Crystal record: LaAlGa2 (P-3m1)

LaAlGa2 was built from LaAlGe2 (P-3m1; itself a constructed crystal) by replacing Ge by Ga.

We optimised the atoms and lattice with plane-wave PBEsol in our DFT code, keeping the symmetry. For comparison we relaxed it with the hybrid HSE06 (our DFT code), the machine-learned potential PET-MAD-S 1.6 and r2SCAN (our DFT code).

Computing times, on virtual CPUs of a shared AMD EPYC server
Method | k-points | One run
PBEsol (our DFT code) | 10×10×4 | 36 s on 1 CPU
r2SCAN (our DFT code) | 10×10×4 | 45 s on 1 CPU
HSE06 (our DFT code) | 8×8×3 | 42 s on 4 CPUs
PET-MAD-S 1.6 | n/a | under 1 s on 1 CPU
One run is the wall time to compute the 8-atom cell from scratch, at fixed geometry with those k-points, plus any analysis of its bands, orbitals and charges, which differs between methods.

A machine-learned potential finds that this structure, once disturbed, distorts and gains at least 57 meV per atom. HSE06 tends to make a metal's bands too wide and its moments too large, so a GGA is often nearer to measurement. The density of states is a broadened average over interpolated bands, and can be 20% or more from the value at the Fermi level itself.

The crystal is trigonal (P-3m1). Its primitive cell in extended XYZ format, in Å:
8
Lattice="4.2859 0 0 -2.143 3.7117 0 0 0 11.3665" pbc="T T T"
Al 0 2.474 4.672
Al 2.143 1.237 6.694
Ga 0 2.474 11.273
Ga 2.143 1.237 0.093
Ga 0 2.474 7.343
Ga 2.143 1.237 4.023
La 0 0 2.193
La 0 0 9.173

Formation energy (eV/atom): PBEsol gives −0.476, HSE06 gives −0.551, PET-MAD-S 1.6 gives −0.565, r2SCAN gives −0.560
Volume per atom (Å³): PBEsol gives 22.60, HSE06 gives 23.37, PET-MAD-S 1.6 gives 22.97, r2SCAN gives 23.27
Density of states at E_F (states/eV per atom): PBEsol gives 0.53, HSE06 gives 0.40, r2SCAN gives 0.47
Highest phonon at Γ (cm⁻¹): PBEsol gives 285, HSE06 gives 285, PET-MAD-S 1.6 gives 274

It has no band gap in PBEsol, and the states at the Fermi level are mainly La d and Ga p. It has none in HSE06 either. TM in the program VASP has no result, as its relaxation didn't settle in 14 steps.

At 0 K, PBEsol finds it unstable against strain.